Relaxed structures from a DFT study of these cases:
- the reaction Hf(HCOO)2* + 2 F* → Hf vacancy + HfF2(HCOO)2(g) at a top Hf atom (originally bonded to 6 F) on HfF4(100)
- a top Hf atom (originally bonded to 6 F) carrying 1 HCOO (the surface has 1 F fewer) on HfF4(100)
- a top Hf atom (originally bonded to 6 F) carrying 2 HCOO (the surface has 2 F fewer) on HfF4(100)
- the reaction Hf(HCOO)* + F* + HCOOH(g) → Hf(HCOO)2* + HF(g) at a top Hf atom (originally bonded to 6 F) on HfF4(100)
- the reaction Hf* + 4 F* → Hf vacancy + HfF4(g) at a top Hf atom (originally bonded to 6 F) on HfF4(100)
- the reaction Hf* + 4 F* + 2 HCOOH(g) → Hf vacancy + HfF2(HCOO)2(g) + 2 HF(g) at a top Hf atom (originally bonded to 6 F) on HfF4(100)
- the etch reaction HfF4(s) + 2 HCOOH(g) → HfF2(HCOO)2(g) + 2 HF(g) of bulk HfF4 (C2/c)

They can include metastable forms and reference structures, such as a clean host or a free molecule. Learned potentials proposed many of the starting structures, and made any amorphous part.

A slab (2 C, 126 F, 2 H, 32 Hf and 4 O atoms), relaxed in r2SCAN+rVV10 with the first 54 atoms held:
166
Lattice="12.5099 0 0 -3.1301 12.1119 0 0 0 32.5" pbc="T T F"
F 6.862 3.337 6
F -0.847 4.198 6.009
F -0.958 9.393 6
F 3.844 10.254 6.009
F 12.185 1.041 6.611
F 3.534 3.062 6.595
F 4.365 7.097 6.611
F 8.224 9.118 6.595
F 9.27 5.714 6.898
F 1.45 11.769 6.898
F 7.005 0.626 7.086
F -0.815 6.682 7.086
F 9.272 3.13 7.294
F 1.452 9.186 7.294
Hf 7.364 2.529 7.61
Hf 10.753 4.718 7.566
Hf -0.456 8.585 7.61
Hf 2.933 10.774 7.566
F 1.586 2.205 8.095
F 6.276 8.261 8.095
F 4.196 5.037 8.199
F 8.885 11.093 8.199
F 5.468 2.561 8.308
F 10.158 8.617 8.308
F 11.482 2.902 8.389
F 3.661 8.958 8.389
Hf -0.117 1.059 8.47
Hf 3.429 3.119 8.461
Hf 4.573 7.115 8.47
Hf 8.118 9.175 8.461
F 7.421 4.031 8.985
F -0.319 5.206 9.028
F -0.399 10.087 8.985
F 4.371 11.262 9.028
F 1.973 4.347 9.243
F 6.662 10.404 9.243
F 10.512 0.708 9.254
F 3.602 1.217 9.28
F 8.157 1.512 9.276
F 6.129 6.044 9.302
F 2.691 6.764 9.254
F 8.292 7.274 9.28
F 0.337 7.568 9.277
F -1.691 12.1 9.302
F 9.638 5.04 9.384
F 1.818 11.096 9.384
F 0.243 1.979 10.409
F 4.248 3.604 10.396
Hf 7.881 5.522 10.368
Hf 1.084 5.927 10.354
F 4.932 8.034 10.41
F 8.938 9.661 10.396
Hf 0.06 11.578 10.368
Hf 5.774 11.983 10.354
F 7.163 0.301 11.429
F 8.661 3.905 11.448
F 0.612 4.205 11.446
F 6.288 4.603 11.419
F 2.784 5.409 11.411
F -0.658 6.355 11.435
F -1.539 10.651 11.402
F 7.466 11.461 11.426
F 4.664 0.393 11.512
F 2.284 0.915 11.515
F 9.441 1.516 11.505
F 9.35 6.443 11.518
F 6.976 6.982 11.51
F 1.617 7.576 11.51
F 0.838 9.973 11.465
F 5.3 10.257 11.457
Hf 0.917 2.272 12.333
F 2.784 3.079 12.335
Hf 4.384 4.426 12.305
Hf 5.606 8.328 12.337
Hf 9.078 10.485 12.312
F 0 0.392 12.362
F 4.695 6.448 12.363
F 7.47 9.144 12.352
F 5.173 2.575 12.742
F 11.424 2.569 12.706
F 3.606 8.627 12.724
F 9.845 8.623 12.738
Hf 5.956 0.709 13.127
F 7.562 2.048 13.109
Hf 9.432 2.865 13.107
F 10.341 4.75 13.06
Hf 10.649 6.773 13.128
F -0.272 8.126 13.09
Hf 1.606 8.929 13.125
F 2.518 10.806 13.069
F 0.886 3.64 13.915
F 5.677 4.769 13.936
F 5.597 9.666 13.95
F -2.103 10.818 13.9
F 4.035 0.526 14.013
F 9.736 0.952 13.999
F 1.651 1.244 14.015
F 8.06 4.194 13.962
F 3.167 4.868 13.955
F -0.267 5.806 14.028
F 8.75 6.564 14.033
F 1.895 7.024 13.996
F 6.36 7.271 14.013
F 0.272 10.243 14.025
F 7.877 10.92 14.004
F 4.449 11.823 13.989
F 10.146 3.185 15.02
F 6.088 1.458 15.054
Hf 1.447 5.272 15.076
Hf 7.158 5.656 15.081
F -1.735 7.6 15.06
F 2.353 9.243 15.052
Hf 6.13 11.332 15.084
Hf -0.677 11.752 15.109
F 0.647 0.031 16.043
F 2.245 3.63 16.07
F 5.401 6.164 16.117
F 6.941 9.694 16.123
F 8.336 0.775 16.176
F 6.673 3.896 16.161
F -0.146 4.423 16.194
F 8.87 5.131 16.176
F 0.568 6.843 16.215
F -1.09 9.98 16.182
F 4.542 10.441 16.212
F 1.105 11.268 16.192
F 2.9 5.994 16.304
F 7.638 7.201 16.404
F 7.501 12.069 16.431
F 2.821 1.13 16.476
Hf 6.878 2.006 16.992
Hf 10.466 4.064 16.97
Hf -0.889 8.069 16.974
Hf 2.64 10.156 16.984
F 11.387 2.245 17.105
F 4.836 2.309 17.129
F 10.838 6.142 17.201
F 3.47 8.247 17.174
F 6.227 0.059 17.346
F 8.756 2.91 17.305
F 9.599 8.613 17.259
F 0.927 9.019 17.32
Hf 2.922 2.737 17.846
Hf 4.319 6.495 17.847
Hf 7.659 8.677 17.807
Hf 12.104 0.374 17.886
F 4.125 4.458 17.949
F 5.714 8.179 18.049
F 1.11 1.784 18.153
F 7.904 10.563 18.372
O 6.34 5.696 18.5
F -2.163 11.316 18.52
O 1.676 4.244 18.708
F 10.611 4.139 18.842
F 6.813 2.197 18.859
O 2.46 6.347 18.854
F -0.876 7.972 18.852
F 2.816 10.1 18.856
C 1.623 5.441 19.097
F 11.219 0.897 19.465
F 3.487 2.098 19.52
F 8.009 7.909 19.494
H 0.747 5.728 19.692
C 5.998 5.866 19.702
O 4.857 6.378 19.932
H 6.655 5.581 20.528

A slab (2 C, 126 F, 2 H, 32 Hf and 4 O atoms), relaxed in r2SCAN+rVV10 with the first 54 atoms held:
166
Lattice="12.5099 0 0 -3.1301 12.1119 0 0 0 32.5" pbc="T T F"
F 6.862 3.337 6
F -0.847 4.198 6.009
F -0.958 9.393 6
F 3.844 10.254 6.009
F 12.185 1.041 6.611
F 3.534 3.062 6.595
F 4.365 7.097 6.611
F 8.224 9.118 6.595
F 9.27 5.714 6.898
F 1.45 11.769 6.898
F 7.005 0.626 7.086
F -0.815 6.682 7.086
F 9.272 3.13 7.294
F 1.452 9.186 7.294
Hf 7.364 2.529 7.61
Hf 10.753 4.718 7.566
Hf -0.456 8.585 7.61
Hf 2.933 10.774 7.566
F 1.586 2.205 8.095
F 6.276 8.261 8.095
F 4.196 5.037 8.199
F 8.885 11.093 8.199
F 5.468 2.561 8.308
F 10.158 8.617 8.308
F 11.482 2.902 8.389
F 3.661 8.958 8.389
Hf -0.117 1.059 8.47
Hf 3.429 3.119 8.461
Hf 4.573 7.115 8.47
Hf 8.118 9.175 8.461
F 7.421 4.031 8.985
F -0.319 5.206 9.028
F -0.399 10.087 8.985
F 4.371 11.262 9.028
F 1.973 4.347 9.243
F 6.662 10.404 9.243
F 10.512 0.708 9.254
F 3.602 1.217 9.28
F 8.157 1.512 9.276
F 6.129 6.044 9.302
F 2.691 6.764 9.254
F 8.292 7.274 9.28
F 0.337 7.568 9.277
F -1.691 12.1 9.302
F 9.638 5.04 9.384
F 1.818 11.096 9.384
F 0.243 1.979 10.409
F 4.248 3.604 10.396
Hf 7.881 5.522 10.368
Hf 1.084 5.927 10.354
F 4.932 8.034 10.41
F 8.938 9.661 10.396
Hf 0.06 11.578 10.368
Hf 5.774 11.983 10.354
F 7.17 0.316 11.435
F 8.671 3.892 11.427
F 6.294 4.596 11.428
F 2.772 5.397 11.41
F -0.653 6.363 11.429
F -1.536 10.65 11.399
F 7.46 11.454 11.422
F 4.67 0.389 11.509
F 2.285 0.916 11.514
F 9.444 1.508 11.517
F 0.604 4.204 11.453
F 9.363 6.448 11.489
F 6.979 6.974 11.528
F 1.62 7.577 11.515
F 0.844 9.972 11.462
F 5.294 10.256 11.462
F -0.001 0.392 12.337
Hf 0.918 2.273 12.329
F 2.787 3.073 12.337
Hf 4.384 4.423 12.307
F 4.683 6.44 12.324
Hf 5.6 8.325 12.343
Hf 9.074 10.486 12.31
F 7.467 9.136 12.366
F 11.432 2.561 12.73
F 3.604 8.62 12.749
F 9.852 8.63 12.724
F 5.183 2.574 12.753
F 10.361 4.747 13.036
Hf 5.96 0.704 13.134
Hf 9.436 2.865 13.106
Hf 10.645 6.776 13.11
F -0.276 8.134 13.093
Hf 1.597 8.939 13.128
F 2.523 10.805 13.076
F 7.564 2.05 13.157
F 0.899 3.643 13.932
F 8.074 4.243 13.875
F 3.142 4.877 13.938
F -2.111 10.834 13.888
F 4.013 0.534 13.983
F 9.739 0.964 14.029
F 1.629 1.254 14.008
F 5.646 4.778 13.958
F -0.265 5.809 14.014
F 8.741 6.573 13.957
F 1.882 7.04 13.998
F 6.26 7.233 14.037
F 5.604 9.654 13.967
F 0.265 10.262 14.012
F 7.872 10.939 13.991
F 4.47 11.813 13.981
F 10.116 3.206 15.028
F 6.063 1.366 15.081
Hf 1.425 5.291 15.06
Hf 7.194 5.651 15.054
F -1.748 7.573 15.052
F 2.318 9.26 15.074
Hf 6.139 11.324 15.101
Hf -0.689 11.769 15.099
F 0.653 0.054 16.039
F 6.801 3.763 16.011
F 2.281 3.743 16.142
F 7.693 7.312 16.148
F 6.986 9.739 16.126
F -1.119 9.982 16.136
F 8.33 0.744 16.209
F -0.148 4.416 16.182
F 8.859 5.133 16.19
F 2.999 6.07 16.184
F 0.583 6.849 16.239
F 4.49 10.432 16.231
F 1.067 11.315 16.192
F 2.836 1.204 16.431
F 5.597 5.838 16.408
F 7.502 12.085 16.452
Hf 6.892 1.992 16.993
Hf 10.471 4.05 16.993
Hf -0.944 8.074 16.981
Hf 2.578 10.202 16.998
F 11.403 2.236 17.134
F 4.851 2.431 17.096
F 10.843 6.128 17.184
F 3.264 8.265 17.272
F 9.59 8.633 17.296
F 0.847 9.088 17.333
F 6.175 0.087 17.383
F 8.779 2.89 17.353
F 5.631 8.055 17.371
Hf 4.219 6.558 17.773
Hf 7.575 8.583 17.796
Hf 12.137 0.328 17.897
Hf 2.949 2.75 17.866
F 1.147 1.797 18.143
F 4.182 4.549 18.144
F 8.071 10.489 18.338
F -2.041 11.368 18.512
F 8.042 6.959 18.685
O 1.698 4.226 18.775
F 6.788 2.236 18.853
F 10.67 4.145 18.858
O 2.42 6.352 18.857
F -0.863 7.925 18.857
F 2.782 10.157 18.877
C 1.62 5.421 19.151
F 11.27 0.851 19.487
F 3.55 2.043 19.497
O 5.026 7.045 19.619
O 6.469 8.777 19.655
H 0.763 5.692 19.78
C 5.62 8.029 20.177
H 5.347 8.224 21.22

A slab (2 C, 126 F, 2 H, 32 Hf and 4 O atoms), relaxed in r2SCAN+rVV10 with the first 54 atoms held:
166
Lattice="12.5099 0 0 -3.1301 12.1119 0 0 0 32.5" pbc="T T F"
F 6.862 3.337 6
F -0.847 4.198 6.009
F -0.958 9.393 6
F 3.844 10.254 6.009
F 12.185 1.041 6.611
F 3.534 3.062 6.595
F 4.365 7.097 6.611
F 8.224 9.118 6.595
F 9.27 5.714 6.898
F 1.45 11.769 6.898
F 7.005 0.626 7.086
F -0.815 6.682 7.086
F 9.272 3.13 7.294
F 1.452 9.186 7.294
Hf 7.364 2.529 7.61
Hf 10.753 4.718 7.566
Hf -0.456 8.585 7.61
Hf 2.933 10.774 7.566
F 1.586 2.205 8.095
F 6.276 8.261 8.095
F 4.196 5.037 8.199
F 8.885 11.093 8.199
F 5.468 2.561 8.308
F 10.158 8.617 8.308
F 11.482 2.902 8.389
F 3.661 8.958 8.389
Hf -0.117 1.059 8.47
Hf 3.429 3.119 8.461
Hf 4.573 7.115 8.47
Hf 8.118 9.175 8.461
F 7.421 4.031 8.985
F -0.319 5.206 9.028
F -0.399 10.087 8.985
F 4.371 11.262 9.028
F 1.973 4.347 9.243
F 6.662 10.404 9.243
F 10.512 0.708 9.254
F 3.602 1.217 9.28
F 8.157 1.512 9.276
F 6.129 6.044 9.302
F 2.691 6.764 9.254
F 8.292 7.274 9.28
F 0.337 7.568 9.277
F -1.691 12.1 9.302
F 9.638 5.04 9.384
F 1.818 11.096 9.384
F 0.243 1.979 10.409
F 4.248 3.604 10.396
Hf 7.881 5.522 10.368
Hf 1.084 5.927 10.354
F 4.932 8.034 10.41
F 8.938 9.661 10.396
Hf 0.06 11.578 10.368
Hf 5.774 11.983 10.354
F 7.156 0.299 11.422
F 6.284 4.603 11.41
F 2.776 5.404 11.423
F -0.662 6.356 11.42
F -1.535 10.652 11.413
F 7.476 11.461 11.405
F 4.667 0.394 11.504
F 2.287 0.915 11.522
F 9.433 1.508 11.525
F 8.654 3.911 11.462
F 0.606 4.203 11.45
F 9.349 6.45 11.51
F 6.977 6.983 11.511
F 1.62 7.577 11.505
F 0.842 9.978 11.473
F 5.306 10.26 11.452
F 0.008 0.392 12.35
Hf 0.914 2.274 12.334
F 2.779 3.079 12.341
Hf 4.387 4.428 12.314
Hf 5.607 8.325 12.333
Hf 9.075 10.486 12.309
F 4.685 6.45 12.358
F 7.473 9.146 12.367
F 5.16 2.572 12.747
F 11.42 2.564 12.719
F 3.603 8.636 12.703
F 9.854 8.631 12.739
Hf 5.958 0.712 13.114
F 7.547 2.068 13.096
Hf 9.425 2.876 13.127
F 10.341 4.752 13.051
Hf 10.65 6.771 13.117
F -0.264 8.117 13.079
Hf 1.613 8.918 13.128
F 2.502 10.81 13.094
F 0.892 3.624 13.929
F 5.706 4.776 13.916
F 5.576 9.669 13.93
F -2.126 10.823 13.929
F 4.017 0.519 13.99
F 9.714 0.995 14.046
F 1.624 1.227 14.034
F 8.09 4.191 14.028
F 3.178 4.849 13.981
F -0.247 5.79 13.991
F 8.741 6.571 14.024
F 1.91 7.012 13.987
F 6.333 7.281 14.015
F 0.256 10.216 14.037
F 7.853 10.996 13.953
F 4.457 11.826 13.959
F 6.084 1.445 15.041
F 10.191 3.224 15.041
F -1.717 7.556 15.041
Hf 1.444 5.272 15.079
Hf 7.15 5.701 15.12
F 2.361 9.221 15.053
Hf 6.11 11.315 15.072
Hf -0.658 11.739 15.086
F 7.066 9.726 15.98
F 0.699 0.015 16.145
F 2.202 3.613 16.114
F 5.343 6.082 16.103
F 8.327 0.753 16.169
F 6.695 3.889 16.164
F -0.166 4.434 16.189
F 8.875 5.198 16.222
F 0.539 6.837 16.194
F -1.115 10.007 16.22
F 4.552 10.399 16.197
F 1.112 11.263 16.173
F 2.87 5.994 16.324
F 2.837 1.135 16.446
F 7.53 7.236 16.414
F 7.469 12.105 16.451
Hf 6.896 1.999 16.977
Hf 10.448 4.124 16.965
Hf -0.931 8.074 16.97
Hf 2.64 10.141 16.997
F 4.856 2.287 17.111
F 11.444 2.278 17.107
F 9.565 8.447 17.14
F 6.24 0.047 17.32
F 8.789 2.899 17.27
F 10.879 6.129 17.294
F 3.431 8.239 17.282
F 0.908 9.015 17.27
Hf 12.024 0.47 17.812
Hf 2.964 2.692 17.847
Hf 7.621 8.865 17.834
F 4.109 4.403 17.94
Hf 4.329 6.457 17.859
F 5.731 8.012 17.968
F 9.036 10.603 18.122
F 1.209 1.481 18.294
O 6.319 5.561 18.511
F 6.603 10.356 18.496
O 1.676 4.11 18.741
F 6.845 2.181 18.844
F 10.628 4.06 18.838
O 2.442 6.227 18.873
F -0.922 8.109 18.852
F 2.653 10.165 18.873
C 1.613 5.321 19.113
F 8.063 7.961 19.437
F 11.22 0.755 19.479
F 3.562 2.016 19.496
H 0.725 5.598 19.696
C 5.999 5.794 19.703
O 4.864 6.332 19.93
H 6.664 5.546 20.535

A slab (2 C, 126 F, 2 H, 32 Hf and 4 O atoms), relaxed in r2SCAN+rVV10 with the first 54 atoms held:
166
Lattice="12.5099 0 0 -3.1301 12.1119 0 0 0 32.5" pbc="T T F"
F 6.862 3.337 6
F -0.847 4.198 6.009
F -0.958 9.393 6
F 3.844 10.254 6.009
F 12.185 1.041 6.611
F 3.534 3.062 6.595
F 4.365 7.097 6.611
F 8.224 9.118 6.595
F 9.27 5.714 6.898
F 1.45 11.769 6.898
F 7.005 0.626 7.086
F -0.815 6.682 7.086
F 9.272 3.13 7.294
F 1.452 9.186 7.294
Hf 7.364 2.529 7.61
Hf 10.753 4.718 7.566
Hf -0.456 8.585 7.61
Hf 2.933 10.774 7.566
F 1.586 2.205 8.095
F 6.276 8.261 8.095
F 4.196 5.037 8.199
F 8.885 11.093 8.199
F 5.468 2.561 8.308
F 10.158 8.617 8.308
F 11.482 2.902 8.389
F 3.661 8.958 8.389
Hf -0.117 1.059 8.47
Hf 3.429 3.119 8.461
Hf 4.573 7.115 8.47
Hf 8.118 9.175 8.461
F 7.421 4.031 8.985
F -0.319 5.206 9.028
F -0.399 10.087 8.985
F 4.371 11.262 9.028
F 1.973 4.347 9.243
F 6.662 10.404 9.243
F 10.512 0.708 9.254
F 3.602 1.217 9.28
F 8.157 1.512 9.276
F 6.129 6.044 9.302
F 2.691 6.764 9.254
F 8.292 7.274 9.28
F 0.337 7.568 9.277
F -1.691 12.1 9.302
F 9.638 5.04 9.384
F 1.818 11.096 9.384
F 0.243 1.979 10.409
F 4.248 3.604 10.396
Hf 7.881 5.522 10.368
Hf 1.084 5.927 10.354
F 4.932 8.034 10.41
F 8.938 9.661 10.396
Hf 0.06 11.578 10.368
Hf 5.774 11.983 10.354
F 7.159 0.292 11.431
F 6.281 4.6 11.416
F 2.784 5.408 11.425
F -0.671 6.351 11.416
F -1.531 10.648 11.413
F 7.477 11.464 11.399
F 4.663 0.406 11.502
F 2.285 0.912 11.516
F 9.422 1.526 11.511
F 8.652 3.932 11.483
F 0.607 4.206 11.454
F 9.34 6.445 11.53
F 6.971 6.974 11.516
F 1.627 7.574 11.495
F 0.842 9.968 11.451
F 5.31 10.257 11.453
F 0.004 0.388 12.35
Hf 0.908 2.265 12.331
F 2.771 3.083 12.328
Hf 4.392 4.431 12.32
Hf 5.612 8.325 12.337
F 7.477 9.137 12.348
Hf 9.078 10.481 12.3
F 4.692 6.452 12.38
F 11.405 2.573 12.714
F 3.611 8.633 12.699
F 5.143 2.581 12.768
F 9.851 8.622 12.751
Hf 5.95 0.717 13.114
F 7.529 2.088 13.072
Hf 9.406 2.889 13.141
F 10.323 4.758 13.103
Hf 10.654 6.767 13.126
F -0.26 8.11 13.061
Hf 1.617 8.912 13.104
F 2.509 10.806 13.051
F 0.887 3.585 13.931
F 5.591 9.686 13.925
F -2.134 10.801 13.928
F 7.85 10.984 13.918
F 4.048 0.501 14.012
F 9.675 0.984 13.974
F 1.646 1.199 14.013
F 3.181 4.828 13.987
F 5.715 4.808 13.954
F -0.217 5.77 13.954
F 1.917 7.007 13.991
F 6.349 7.307 14.045
F 0.263 10.217 13.998
F 4.415 11.834 14.001
F 8.079 4.19 14.11
F 8.741 6.588 14.089
F 6.099 1.509 15.034
F -1.651 7.513 15.039
F 2.381 9.234 15.017
Hf 6.124 11.347 15.043
F 10.173 3.178 15.071
Hf 1.442 5.23 15.066
Hf -0.663 11.712 15.085
Hf 7.134 5.742 15.194
F 7.115 9.79 16.006
F 2.179 3.571 16.114
F -2.406 12.101 16.144
F 10.713 0.119 16.208
F 8.354 0.762 16.187
F -0.185 4.389 16.165
F 5.32 6.168 16.151
F 0.581 6.801 16.189
F -1.067 9.93 16.179
F 4.615 10.406 16.198
F 1.101 11.198 16.179
F 6.662 3.956 16.269
F 8.881 5.242 16.286
F 2.84 5.934 16.345
F 2.884 1.111 16.402
F 7.463 7.298 16.573
Hf 2.693 10.114 16.94
Hf 6.885 2.001 16.975
Hf 10.445 4.1 17.001
Hf -0.85 8.036 16.969
F 9.619 8.314 17.044
F 3.558 8.214 17.105
F 6.229 0.022 17.237
F 4.856 2.264 17.163
F 11.39 2.25 17.277
F 8.755 2.921 17.276
F -1.548 6.102 17.319
F 0.999 8.959 17.313
Hf 11.956 0.338 17.834
Hf 2.913 2.609 17.85
Hf 7.874 9.035 17.811
Hf 4.221 6.403 17.917
F 4.018 4.341 17.977
F 9.485 10.521 18.05
F 1.194 1.386 18.21
O 5.89 8.545 18.329
F 7.211 10.939 18.292
O 1.572 3.996 18.746
F 5.888 5.844 18.662
F 6.887 2.028 18.848
F -0.926 8.149 18.845
F 2.906 10.101 18.814
F 10.528 4.125 18.88
O 2.391 6.085 18.971
C 1.52 5.193 19.14
F 3.499 1.933 19.502
F 8.29 8.388 19.53
C 5.281 8.525 19.456
F 11.54 0.746 19.617
O 4.351 7.724 19.645
H 0.611 5.487 19.681
H 5.58 9.219 20.247

A molecule (2 C, 2 F, 2 H, 1 Hf and 4 O atoms), relaxed in r2SCAN+rVV10:
11
pbc="F F F"
Hf -0.053 -0.868 0.295
F 0.601 -1.603 1.906
F -0.844 -2.35 -0.567
O -1.229 0.61 -0.948
C -1.915 0.851 0.074
O -1.662 0.233 1.166
H -2.73 1.583 0.051
O 1.634 -0.706 -1.006
C 1.993 0.414 -0.502
O 1.323 0.918 0.43
H 2.883 0.916 -0.897

A molecule (2 C, 2 F, 2 H, 1 Hf and 4 O atoms), relaxed in r2SCAN+rVV10:
11
pbc="F F F"
Hf 0.307 0.297 -0.225
F 0.964 1.776 0.746
F 0.758 -0.107 -2.013
O 2.236 -0.711 0.317
C 1.576 -1.564 0.956
O 0.301 -1.473 0.993
H 2.071 -2.387 1.484
O -1.798 0.022 0.108
C -2.094 1.063 -0.575
O -1.176 1.739 -1.096
H -3.146 1.346 -0.694
